Relaxed structures: amorphous Mg0.8Tb0.2O0.67N0.29 on 4H-SiC

The learned potential PET-MAD made the insulator by melting and quenching. DFT then relaxed each cell, the stacks only partly.

A periodic stack with two interfaces, and hydrogen caps where the channel is cut (C120H24Mg48N20O48Si120Tb12), relaxed in r2SCAN:
392
Lattice="9.2284 5.328 0 -9.2284 5.328 0 0 0 46.5738" pbc="T T T"
Si 1.492 2.654 0.032
Si -1.539 7.983 0.022
Si -1.551 2.618 0.052
Si -0.031 10.622 0.2
C 3.059 7.092 0.533
C -4.632 4.427 0.591
C -1.56 4.421 0.603
C 1.526 4.428 0.618
C 4.603 4.438 0.597
C -6.151 7.101 0.577
C -3.08 7.075 0.597
C 0.005 7.082 0.578
C 6.129 7.082 0.624
C -0.009 1.769 0.699
C -1.579 9.733 0.7
C 1.539 9.73 0.659
Si -4.615 4.436 2.495
Si -1.543 4.439 2.499
Si 1.537 4.44 2.506
Si 4.613 4.441 2.496
Si 7.674 4.431 2.542
Si -6.149 7.104 2.496
Si -3.077 7.096 2.503
Si 0.006 7.101 2.488
Si 3.07 7.102 2.477
Si 6.145 7.097 2.506
Si 1.545 9.752 2.527
Si -0.001 1.782 2.551
C -1.538 0.888 3.142
C 1.538 0.888 3.142
C -6.152 3.552 3.142
C -3.076 3.552 3.142
C 0 3.552 3.142
C 3.076 3.552 3.142
C 6.152 3.552 3.142
C -4.614 6.216 3.142
C -1.538 6.216 3.142
C 1.538 6.216 3.142
C 4.614 6.216 3.142
C 0 8.88 3.142
Si -1.538 0.888 5.036
Si 1.538 0.888 5.036
Si -6.152 3.552 5.036
Si -3.076 3.552 5.036
Si 0 3.552 5.036
Si 3.076 3.552 5.036
Si 6.152 3.552 5.036
Si -4.614 6.216 5.036
Si -1.538 6.216 5.036
Si 1.538 6.216 5.036
Si 4.614 6.216 5.036
Si 0 8.88 5.036
C -3.076 1.776 5.666
C 0 1.776 5.666
C 3.076 1.776 5.666
C -7.69 4.44 5.666
C -4.614 4.44 5.666
C -1.538 4.44 5.666
C 1.538 4.44 5.666
C 4.614 4.44 5.666
C 7.69 4.44 5.666
C -3.076 7.104 5.666
C 0 7.104 5.666
C 3.076 7.104 5.666
Si -3.076 1.776 7.554
Si 0 1.776 7.554
Si 3.076 1.776 7.554
Si -7.69 4.44 7.554
Si -4.614 4.44 7.554
Si -1.538 4.44 7.554
Si 1.538 4.44 7.554
Si 4.614 4.44 7.554
Si 7.69 4.44 7.554
Si -3.076 7.104 7.554
Si 0 7.104 7.554
Si 3.076 7.104 7.554
C 0 0 8.178
C -4.614 2.664 8.178
C -1.538 2.664 8.178
C 1.538 2.664 8.178
C 4.614 2.664 8.178
C -6.152 5.328 8.178
C -3.076 5.328 8.178
C 0 5.328 8.178
C 3.076 5.328 8.178
C 6.152 5.328 8.178
C -1.538 7.992 8.178
C 1.538 7.992 8.178
Si 0 0 10.071
Si -4.614 2.664 10.071
Si -1.538 2.664 10.071
Si 1.538 2.664 10.071
Si 4.614 2.664 10.071
Si -6.152 5.328 10.071
Si -3.076 5.328 10.071
Si 0 5.328 10.071
Si 3.076 5.328 10.071
Si 6.152 5.328 10.071
Si -1.538 7.992 10.071
Si 1.538 7.992 10.071
C -3.076 1.776 10.702
C 0 1.776 10.702
C 3.076 1.776 10.702
C -7.69 4.44 10.702
C -4.614 4.44 10.702
C -1.538 4.44 10.702
C 1.538 4.44 10.702
C 4.614 4.44 10.702
C 7.69 4.44 10.702
C -3.076 7.104 10.702
C 0 7.104 10.702
C 3.076 7.104 10.702
H -3.076 1.776 11.772
H 0 1.776 11.772
H 3.076 1.776 11.772
H -7.69 4.44 11.772
H -4.614 4.44 11.772
H -1.538 4.44 11.772
H 1.538 4.44 11.772
H 4.614 4.44 11.772
H 7.69 4.44 11.772
H -3.076 7.104 11.772
H 0 7.104 11.772
H 3.076 7.104 11.772
H -3.076 1.776 15.632
H 0 1.776 15.632
H 3.076 1.776 15.632
H -7.69 4.44 15.632
H -4.614 4.44 15.632
H -1.538 4.44 15.632
H 1.538 4.44 15.632
H 4.614 4.44 15.632
H 7.69 4.44 15.632
H -3.076 7.104 15.632
H 0 7.104 15.632
H 3.076 7.104 15.632
C -3.076 1.776 16.702
C 0 1.776 16.702
C 3.076 1.776 16.702
C -7.69 4.44 16.702
C -4.614 4.44 16.702
C -1.538 4.44 16.702
C 1.538 4.44 16.702
C 4.614 4.44 16.702
C 7.69 4.44 16.702
C -3.076 7.104 16.702
C 0 7.104 16.702
C 3.076 7.104 16.702
Si 0 0 17.333
Si -4.614 2.664 17.333
Si -1.538 2.664 17.333
Si 1.538 2.664 17.333
Si 4.614 2.664 17.333
Si -6.152 5.328 17.333
Si -3.076 5.328 17.333
Si 0 5.328 17.333
Si 3.076 5.328 17.333
Si 6.152 5.328 17.333
Si -1.538 7.992 17.333
Si 1.538 7.992 17.333
C 0 0 19.227
C -4.614 2.664 19.227
C -1.538 2.664 19.227
C 1.538 2.664 19.227
C 4.614 2.664 19.227
C -6.152 5.328 19.227
C -3.076 5.328 19.227
C 0 5.328 19.227
C 3.076 5.328 19.227
C 6.152 5.328 19.227
C -1.538 7.992 19.227
C 1.538 7.992 19.227
Si -3.076 1.776 19.85
Si 0 1.776 19.85
Si 3.076 1.776 19.85
Si -7.69 4.44 19.85
Si -4.614 4.44 19.85
Si -1.538 4.44 19.85
Si 1.538 4.44 19.85
Si 4.614 4.44 19.85
Si 7.69 4.44 19.85
Si -3.076 7.104 19.85
Si 0 7.104 19.85
Si 3.076 7.104 19.85
C -3.076 1.776 21.738
C 0 1.776 21.738
C 3.076 1.776 21.738
C -7.69 4.44 21.738
C -4.614 4.44 21.738
C -1.538 4.44 21.738
C 1.538 4.44 21.738
C 4.614 4.44 21.738
C 7.69 4.44 21.738
C -3.076 7.104 21.738
C 0 7.104 21.738
C 3.076 7.104 21.738
Si -1.538 0.888 22.369
Si 1.538 0.888 22.369
Si -6.152 3.552 22.369
Si -3.076 3.552 22.369
Si 0 3.552 22.369
Si 3.076 3.552 22.369
Si 6.152 3.552 22.369
Si -4.614 6.216 22.369
Si -1.538 6.216 22.369
Si 1.538 6.216 22.369
Si 4.614 6.216 22.369
Si 0 8.88 22.369
C -1.538 0.888 24.262
C 1.538 0.888 24.262
C -6.152 3.552 24.262
C -3.076 3.552 24.262
C 0 3.552 24.262
C 3.076 3.552 24.262
C 6.152 3.552 24.262
C -4.614 6.216 24.262
C -1.538 6.216 24.262
C 1.538 6.216 24.262
C 4.614 6.216 24.262
C 0 8.88 24.262
Si 0.003 1.779 24.893
Si 3.08 1.785 24.911
Si -7.686 4.444 24.897
Si -4.611 4.443 24.89
Si -1.535 4.441 24.874
Si 1.541 4.43 24.891
Si 4.614 4.44 24.907
Si 7.691 4.444 24.893
Si -3.076 7.11 24.892
Si 0.005 7.105 24.901
Si 3.079 7.103 24.883
Si 6.15 7.102 24.885
C -3.076 1.786 26.759
C 0.005 1.8 26.802
C 3.094 1.806 26.799
C -4.592 4.449 26.785
C 1.541 4.428 26.794
C -7.667 4.465 26.804
C -1.52 4.452 26.761
C 4.615 4.457 26.781
C 7.711 4.463 26.779
C -3.055 7.121 26.777
C 0.025 7.114 26.84
C 3.079 7.109 26.785
Si 0.017 0.028 27.387
Si -4.603 2.662 27.368
Si -1.563 2.678 27.365
Si 1.563 2.655 27.446
Si -3.046 5.349 27.351
Si 0.016 5.308 27.4
Si 3.074 5.319 27.386
Si -1.536 8.032 27.38
Si 1.578 8.028 27.4
Si 4.646 2.698 27.504
Si 6.15 5.339 27.474
Si -6.109 5.379 27.454
O -1.621 2.739 29.023
O -2.965 5.331 29.03
O 2.948 5.338 29.049
O 4.578 7.98 29.04
O 0.055 0.108 29.071
O 1.514 2.631 29.143
O 0.009 5.226 29.07
N -6.029 5.416 29.145
N 6.169 5.372 29.131
O -1.526 8.088 29.054
O 1.668 8.064 29.114
N -4.491 8.062 29.174
Mg -4.476 4.411 29.881
Mg -0.172 1.948 30.035
Mg 4.576 4.556 30.03
Mg 7.728 4.614 30.035
Mg -3.002 7.088 29.984
Mg -1.564 4.403 30.149
Mg 3.13 6.994 30.061
Mg 6.121 7.055 30.128
Mg 3.293 1.932 30.197
Mg 1.555 4.334 30.277
Tb -7.508 4.609 30.418
Tb -0.011 7.074 30.387
O -3.183 3.507 31.287
O 4.501 6.313 31.331
O -1.356 0.962 31.378
O -0.114 3.548 31.369
O 3.139 3.732 31.377
O -0.109 9.04 31.433
N -1.714 6.206 31.63
N 1.462 6.221 31.862
O -6.235 3.62 31.992
N -5.088 6.301 32.038
Mg -3.333 5.292 32.325
Mg 4.612 7.89 32.41
Mg 4.388 2.888 32.612
O 6.185 3.847 32.626
Mg -0.101 5.151 32.617
Mg 3.177 5.361 32.557
Mg 8.381 4.918 32.751
Tb -1.523 2.573 32.958
Mg -1.858 7.714 33.122
Tb 1.566 7.972 33.392
Mg -5.637 4.984 33.451
O 0.123 1.188 33.826
O -3.711 4.003 33.853
O 3.546 6.831 33.999
Mg 5.589 4.98 34.1
N -0.381 8.831 34.271
N 3.664 4.001 34.429
O 6.457 6.69 34.412
Tb 1.494 2.851 34.464
N -0.382 4.161 34.452
O -2.65 6.863 34.785
Mg -4.385 2.533 35.031
O -6.323 4.01 34.981
Mg -2.365 4.947 35.067
Mg -4.127 8.072 35.495
Mg 2.865 5.79 35.598
Tb 8.435 5.684 35.694
O 6.485 4.191 35.868
Tb -0.946 7.851 36.08
O 1.265 2.57 36.608
N 1.101 6.561 36.68
O 4.416 7.083 36.897
Tb 2.3 8.823 36.943
Tb -0.026 4.385 36.986
N -2.483 4.657 37.09
Mg 5.756 5.402 37.14
O 0.244 9.638 37.115
O -4.77 7.427 37.151
O -1.928 1.318 37.314
Mg -3.09 2.831 37.538
Mg -4.247 5.66 37.729
Mg 2.644 1.895 37.954
N -6.281 5.145 38.518
Mg -4.109 8.193 38.826
Mg 0.834 6.663 38.91
Mg 4.203 6.616 39.021
Mg 0.758 10.188 39.047
N 5.545 4.94 39.125
Mg -2.027 5.046 39.091
Mg 7.168 6.302 39.225
N -0.062 4.791 39.317
O -3.405 2.551 39.455
O 3.281 2.961 39.665
N -3.304 6.449 39.746
O -0.38 0.85 40.097
Mg 1.868 4.267 40.07
N 2.548 6.269 40.056
N 0.214 8.483 40.103
Mg -5.168 5.592 40.347
Mg -1.661 7.439 40.894
Tb 4.762 4.467 41.139
Mg -0.768 9.941 41.343
Mg -0.261 4.826 41.508
Tb 1.749 7.672 41.492
Tb -3.548 2.892 41.586
Mg 0.121 2.058 41.73
O -5.14 4.306 41.915
O -2.528 8.973 41.918
O 1.335 3.715 41.964
O -1.511 3.442 42.192
O 4.835 6.345 42.168
O -0.185 6.667 42.155
O 0.06 0.351 42.704
Mg 1.523 4.336 43.99
Mg -4.777 4.421 44.048
Mg -2.942 8.812 44.011
Mg -7.987 4.691 44.113
Mg 4.583 6.209 44.141
Mg -0.141 7.016 44.134
Mg -1.344 0.823 44.165
Mg -1.577 4.209 44.16
Mg 3.1 1.83 44.442
O -3.135 5.16 44.842
N -0.025 5.213 44.797
N -6.277 5.307 44.816
O 3.036 5.263 44.842
N 6.189 5.293 44.791
O 1.385 8.097 44.766
O -4.615 2.668 44.856
O 1.516 2.673 44.944
O -4.524 8.009 44.872
O -1.519 2.534 44.992
O -1.555 7.96 44.951
O -0.103 10.591 45.196
Si -6.193 5.297 46.532
Si -3.097 5.298 46.516
Si -0.014 5.284 46.496
Si 3.051 5.293 46.521
Si 6.161 5.305 46.5
Si 1.515 7.996 46.472
Si 4.619 7.983 46.534
Si -4.581 8.005 46.561

A periodic stack with two interfaces, and hydrogen caps where the channel is cut (C120H24Mg48N20O48Si120Tb12), relaxed in r2SCAN:
392
Lattice="9.2284 5.328 0 -9.2284 5.328 0 0 0 46.3511" pbc="T T T"
Si -6.137 5.335 0.006
Si -4.637 7.962 0.018
Si -3.084 5.319 0.102
Si -1.54 2.677 0.316
C 0.003 1.771 0.605
C 1.55 4.434 0.597
C 4.623 4.428 0.622
C 7.676 4.443 0.586
C -7.698 4.456 0.603
C -1.513 4.451 0.65
C -0.027 7.109 0.568
C 3.068 7.107 0.616
C 6.136 7.097 0.593
C -4.626 4.426 0.654
C -6.16 7.09 0.653
C -3.085 7.101 0.651
Si 0.006 1.773 2.54
Si -4.626 4.437 2.525
Si 1.544 4.443 2.487
Si 4.617 4.433 2.506
Si -6.15 7.103 2.521
Si -3.078 7.108 2.519
Si -0.005 7.103 2.476
Si 3.071 7.107 2.499
Si 6.144 7.099 2.54
Si -1.541 9.759 2.492
Si 1.536 9.767 2.5
Si -1.526 4.447 2.552
C -1.538 0.888 3.142
C 1.538 0.888 3.142
C -6.152 3.552 3.142
C -3.076 3.552 3.142
C 0 3.552 3.142
C 3.076 3.552 3.142
C 6.152 3.552 3.142
C -4.614 6.216 3.142
C -1.538 6.216 3.142
C 1.538 6.216 3.142
C 4.614 6.216 3.142
C 0 8.88 3.142
Si -1.538 0.888 5.036
Si 1.538 0.888 5.036
Si -6.152 3.552 5.036
Si -3.076 3.552 5.036
Si 0 3.552 5.036
Si 3.076 3.552 5.036
Si 6.152 3.552 5.036
Si -4.614 6.216 5.036
Si -1.538 6.216 5.036
Si 1.538 6.216 5.036
Si 4.614 6.216 5.036
Si 0 8.88 5.036
C -3.076 1.776 5.666
C 0 1.776 5.666
C 3.076 1.776 5.666
C -7.69 4.44 5.666
C -4.614 4.44 5.666
C -1.538 4.44 5.666
C 1.538 4.44 5.666
C 4.614 4.44 5.666
C 7.69 4.44 5.666
C -3.076 7.104 5.666
C 0 7.104 5.666
C 3.076 7.104 5.666
Si -3.076 1.776 7.554
Si 0 1.776 7.554
Si 3.076 1.776 7.554
Si -7.69 4.44 7.554
Si -4.614 4.44 7.554
Si -1.538 4.44 7.554
Si 1.538 4.44 7.554
Si 4.614 4.44 7.554
Si 7.69 4.44 7.554
Si -3.076 7.104 7.554
Si 0 7.104 7.554
Si 3.076 7.104 7.554
C 0 0 8.178
C -4.614 2.664 8.178
C -1.538 2.664 8.178
C 1.538 2.664 8.178
C 4.614 2.664 8.178
C -6.152 5.328 8.178
C -3.076 5.328 8.178
C 0 5.328 8.178
C 3.076 5.328 8.178
C 6.152 5.328 8.178
C -1.538 7.992 8.178
C 1.538 7.992 8.178
Si 0 0 10.071
Si -4.614 2.664 10.071
Si -1.538 2.664 10.071
Si 1.538 2.664 10.071
Si 4.614 2.664 10.071
Si -6.152 5.328 10.071
Si -3.076 5.328 10.071
Si 0 5.328 10.071
Si 3.076 5.328 10.071
Si 6.152 5.328 10.071
Si -1.538 7.992 10.071
Si 1.538 7.992 10.071
C -3.076 1.776 10.702
C 0 1.776 10.702
C 3.076 1.776 10.702
C -7.69 4.44 10.702
C -4.614 4.44 10.702
C -1.538 4.44 10.702
C 1.538 4.44 10.702
C 4.614 4.44 10.702
C 7.69 4.44 10.702
C -3.076 7.104 10.702
C 0 7.104 10.702
C 3.076 7.104 10.702
H -3.076 1.776 11.772
H 0 1.776 11.772
H 3.076 1.776 11.772
H -7.69 4.44 11.772
H -4.614 4.44 11.772
H -1.538 4.44 11.772
H 1.538 4.44 11.772
H 4.614 4.44 11.772
H 7.69 4.44 11.772
H -3.076 7.104 11.772
H 0 7.104 11.772
H 3.076 7.104 11.772
H -3.076 1.776 15.632
H 0 1.776 15.632
H 3.076 1.776 15.632
H -7.69 4.44 15.632
H -4.614 4.44 15.632
H -1.538 4.44 15.632
H 1.538 4.44 15.632
H 4.614 4.44 15.632
H 7.69 4.44 15.632
H -3.076 7.104 15.632
H 0 7.104 15.632
H 3.076 7.104 15.632
C -3.076 1.776 16.702
C 0 1.776 16.702
C 3.076 1.776 16.702
C -7.69 4.44 16.702
C -4.614 4.44 16.702
C -1.538 4.44 16.702
C 1.538 4.44 16.702
C 4.614 4.44 16.702
C 7.69 4.44 16.702
C -3.076 7.104 16.702
C 0 7.104 16.702
C 3.076 7.104 16.702
Si 0 0 17.333
Si -4.614 2.664 17.333
Si -1.538 2.664 17.333
Si 1.538 2.664 17.333
Si 4.614 2.664 17.333
Si -6.152 5.328 17.333
Si -3.076 5.328 17.333
Si 0 5.328 17.333
Si 3.076 5.328 17.333
Si 6.152 5.328 17.333
Si -1.538 7.992 17.333
Si 1.538 7.992 17.333
C 0 0 19.227
C -4.614 2.664 19.227
C -1.538 2.664 19.227
C 1.538 2.664 19.227
C 4.614 2.664 19.227
C -6.152 5.328 19.227
C -3.076 5.328 19.227
C 0 5.328 19.227
C 3.076 5.328 19.227
C 6.152 5.328 19.227
C -1.538 7.992 19.227
C 1.538 7.992 19.227
Si -3.076 1.776 19.85
Si 0 1.776 19.85
Si 3.076 1.776 19.85
Si -7.69 4.44 19.85
Si -4.614 4.44 19.85
Si -1.538 4.44 19.85
Si 1.538 4.44 19.85
Si 4.614 4.44 19.85
Si 7.69 4.44 19.85
Si -3.076 7.104 19.85
Si 0 7.104 19.85
Si 3.076 7.104 19.85
C -3.076 1.776 21.738
C 0 1.776 21.738
C 3.076 1.776 21.738
C -7.69 4.44 21.738
C -4.614 4.44 21.738
C -1.538 4.44 21.738
C 1.538 4.44 21.738
C 4.614 4.44 21.738
C 7.69 4.44 21.738
C -3.076 7.104 21.738
C 0 7.104 21.738
C 3.076 7.104 21.738
Si -1.538 0.888 22.369
Si 1.538 0.888 22.369
Si -6.152 3.552 22.369
Si -3.076 3.552 22.369
Si 0 3.552 22.369
Si 3.076 3.552 22.369
Si 6.152 3.552 22.369
Si -4.614 6.216 22.369
Si -1.538 6.216 22.369
Si 1.538 6.216 22.369
Si 4.614 6.216 22.369
Si 0 8.88 22.369
C -1.538 0.888 24.262
C 1.538 0.888 24.262
C -6.152 3.552 24.262
C -3.076 3.552 24.262
C 0 3.552 24.262
C 3.076 3.552 24.262
C 6.152 3.552 24.262
C -4.614 6.216 24.262
C -1.538 6.216 24.262
C 1.538 6.216 24.262
C 4.614 6.216 24.262
C 0 8.88 24.262
Si 0.005 1.776 24.899
Si 3.074 1.783 24.902
Si -7.684 4.441 24.896
Si -4.606 4.44 24.924
Si -1.538 4.426 24.894
Si 1.543 4.427 24.901
Si 4.602 4.437 24.913
Si 7.687 4.449 24.852
Si -3.092 7.107 24.854
Si 0.011 7.098 24.871
Si 3.091 7.109 24.939
Si 6.148 7.099 24.913
C 0.01 1.77 26.769
C 3.083 1.78 26.788
C -7.69 4.445 26.758
C -1.525 4.419 26.774
C 1.554 4.412 26.774
C 4.589 4.412 26.777
C -4.581 4.471 26.822
C 7.688 4.451 26.752
C -3.091 7.117 26.763
C 3.109 7.109 26.834
C 6.167 7.082 26.788
C 0.021 7.082 26.859
Si -1.546 8.003 27.033
Si 0.003 0.002 27.447
Si -1.526 2.629 27.393
Si 1.538 2.635 27.427
Si 0.029 5.239 27.374
Si -6.164 5.336 27.366
Si 6.096 5.29 27.446
Si -4.549 2.687 27.498
Si 4.598 2.669 27.466
Si 3.072 5.308 27.511
Si -2.996 5.371 27.477
Si 1.607 8.041 27.482
O 0.074 5.138 29.047
O -6.206 5.388 29.02
O -1.484 2.638 29.057
O 1.528 2.563 29.091
N 6.021 5.171 29.105
N 9.147 5.325 29.108
O -4.641 7.891 29.128
N -4.388 2.8 29.203
N 2.991 5.231 29.185
N -2.814 5.573 29.151
N 1.573 8.134 29.177
Mg -4.536 4.692 29.765
Mg -1.465 4.36 30.041
Mg 6.272 6.943 29.979
Mg -7.732 4.626 30.069
Tb -0.016 7.04 30.129
Mg -0.028 1.748 30.23
Mg 1.554 4.222 30.196
Mg 4.505 4.295 30.239
Mg -6.162 7.032 30.198
Tb 3.245 7.102 30.282
Tb 7.578 4.445 30.362
Mg -3.348 6.906 30.623
O -4.836 5.878 31.3
O 2.961 3.434 31.508
O -7.882 6.061 31.475
N -0.209 3.476 31.582
O -1.569 6.309 31.563
O 4.544 5.915 31.705
N 7.429 6.154 31.721
O -3.186 8.636 31.679
O 1.432 6.194 31.76
O 0.062 8.728 31.849
O 3.304 8.544 32.481
Mg -1.638 2.543 32.718
Mg 3.073 5.074 32.771
Mg 9.012 5.207 32.789
Mg 6.003 4.977 32.92
Tb -0.212 5.203 32.902
Mg -1.846 7.809 32.882
Mg 1.537 7.918 32.9
Tb 1.859 2.196 32.967
Mg -5.076 4.966 32.956
Mg 4.767 7.406 33.079
N -3.021 3.391 34.005
O -1.543 9.455 34.008
O 1.691 4.26 34.107
O -5.936 6.276 34.136
O -1.506 6.495 34.385
O 0.305 1.014 34.463
N 4.564 5.766 34.466
O 1.27 7.306 34.773
Mg -2.324 4.973 35.326
Mg -0.658 7.978 35.367
Mg 0.951 5.477 35.546
Mg -7.18 5.85 35.532
Mg -3.344 1.973 35.561
Mg 8.085 5.305 35.556
Mg 3.156 6.905 35.615
Tb 3.483 3.739 35.799
Mg 0.051 2.619 35.971
O -1.645 1.653 36.542
O 1.933 2.22 36.48
N -0.44 4.532 36.617
N 2.544 5.411 36.853
N -1.002 9.166 36.934
O 4.493 7.568 36.956
O -3.348 5.153 37.104
O -7.043 4.754 37.159
O 4.752 3.351 37.592
Mg -1.912 3.978 37.836
Mg 6.6 3.93 38.041
Tb -5.147 4.152 38.002
Mg 4.196 5.894 38.11
Mg -3.734 6.829 38.079
Mg 0.549 9.445 38.135
Mg 1.991 1.256 38.312
Tb 1.121 5.019 38.409
Mg -1.494 1.176 38.477
O 1.741 3.123 39.124
O 6.019 5.583 39.08
N 0.281 0.558 39.329
N -5.266 6.268 39.342
Mg 3.671 3.114 39.37
O -2.636 7.9 39.522
N -1.858 3.028 39.579
O 3.06 5.463 39.717
O 0.896 8.18 39.818
O -5.19 3.076 39.988
Mg 5.709 7.278 40.328
Mg 2.542 7.261 40.522
Mg -0.915 7.705 40.474
Tb 0.207 2.461 40.584
Mg 6.163 4.445 40.84
Mg 0.607 9.943 40.835
Mg -5.472 4.841 40.939
Mg -3.781 6.892 40.862
Mg -2.125 4.248 41.266
O -1.056 5.995 41.334
Mg 3.131 4.707 41.595
O -1.186 9.511 41.66
N 4.707 3.272 41.824
O 5.715 6.115 41.961
O 1.774 3.368 42.102
O -7.171 5.169 42.081
N -3.826 5.267 42.1
O 2.791 6.533 42.308
N -1.133 2.752 42.531
Tb 3.125 1.917 43.107
Tb 7.658 6.035 43.085
Tb -1.726 6.164 43.425
Mg 0.398 3.554 43.534
Mg 4.456 6.444 43.507
Mg 5.752 3.593 43.67
Mg -4.425 4.432 43.812
Mg 1.665 6.323 43.841
Mg -7.677 4.482 43.854
N 0.035 5.312 44.53
O -1.826 8.037 44.636
O -0.015 0.019 44.672
O 1.59 2.533 44.716
O -4.58 2.689 44.68
O -6.073 5.303 44.698
O 3.18 5.406 44.71
O 6.068 5.359 44.651
O -4.698 7.915 44.745
O 1.523 8.067 44.696
O -3.042 5.213 44.857
Si 0.031 5.326 46.228
Si 1.571 2.658 46.327
Si 3.099 5.32 46.327
Si 6.135 5.31 46.314
Si 9.209 5.318 46.306
Si -1.589 7.996 46.279
Si 1.521 8.004 46.334
Si 4.587 8.002 46.316
